Relaxed point defects in Sr2Fe2OSe2F2 (I4/mmm)

Each is one defect in a periodic cell, named by the atoms that it adds and removes. Nearby atoms may have rearranged, and its site needn't be the most stable one. Unless it was free, the lattice is the bulk crystal's, which may come from another functional.

One interstitial Si atom (F16Fe16O8Se16SiSr16), relaxed in r2SCAN with the lattice free:
73
Lattice="2.0442 -6.2768 9.4884 -6.2111 1.9891 9.4379 -12.356 -12.4883 19.0429" pbc="T T T"
F -0.035 -2.099 4.726
Sr -2.088 -2.048 6.136
Se -4.321 -0.043 7.374
Se -0.103 -4.18 7.674
Se -4.11 -4.116 7.802
Fe -6.091 -0.008 9.402
Fe -4.175 -6.104 9.549
Fe -6.163 -4.263 9.531
O -6.224 -2.043 9.538
O -2.032 -6.293 9.569
Fe -1.919 -4.392 9.684
Fe -4.348 -2.429 9.772
O -2.341 -2.541 10.256
Se -4.335 -4.366 11.467
Sr -6.255 -6.303 12.845
Sr -2.083 -6.322 12.838
Sr -6.302 -2.182 12.798
F -6.241 -8.357 14.232
F -2.091 -8.377 14.229
F -8.285 -6.282 14.241
F -4.199 -6.309 14.212
F -2.114 -4.254 14.217
F -6.287 -4.22 14.247
F -4.209 -2.189 14.174
F -8.313 -2.145 14.231
Sr -4.192 -8.375 15.614
Sr -4.215 -4.232 15.598
Sr -8.24 -8.32 15.709
Sr -8.306 -4.23 15.65
Se -10.358 -10.283 17.113
Se -6.208 -6.288 17.147
Se -6.154 -10.41 17.185
Se -10.284 -6.22 17.165
Fe -10.431 -12.031 18.907
Fe -8.415 -10.357 18.949
O -8.202 -8.313 18.942
O -4.165 -4.27 18.856
Fe -10.236 -8.465 19.021
Fe -6.19 -8.389 18.976
O -12.238 -8.275 19.042
Fe -8.266 -6.307 18.957
Fe -12.237 -6.237 18.956
Fe -6.147 -4.347 18.994
Fe -12.252 -10.312 19.126
Se -6.257 -10.498 20.735
Se -10.278 -10.405 20.822
Se -10.323 -6.309 20.773
Se -6.211 -6.342 20.767
Sr -8.261 -8.392 22.23
Sr -8.235 -12.517 22.273
Sr -12.404 -8.414 22.273
Sr -12.398 -12.511 22.373
F -10.258 -12.481 23.638
F -8.205 -14.591 23.696
F -12.366 -10.436 23.741
F -8.249 -10.447 23.683
F -14.445 -8.407 23.742
F -10.319 -8.409 23.654
F -14.433 -12.507 23.812
Sr -10.253 -14.525 24.998
Sr -10.282 -10.434 25.088
Sr -14.429 -10.434 25.182
Se -12.138 -12.484 26.469
Fe -11.909 -14.613 27.764
O -14.545 -10.436 28.234
Fe -12.498 -10.543 28.321
Fe -15.403 -12.134 28.353
O -10.43 -10.562 28.451
Si -13.862 -13.744 28.652
Se -12.425 -12.651 30.262
Se -12.264 -16.823 30.395
Se -16.611 -12.612 30.414
Sr -14.473 -14.749 31.864
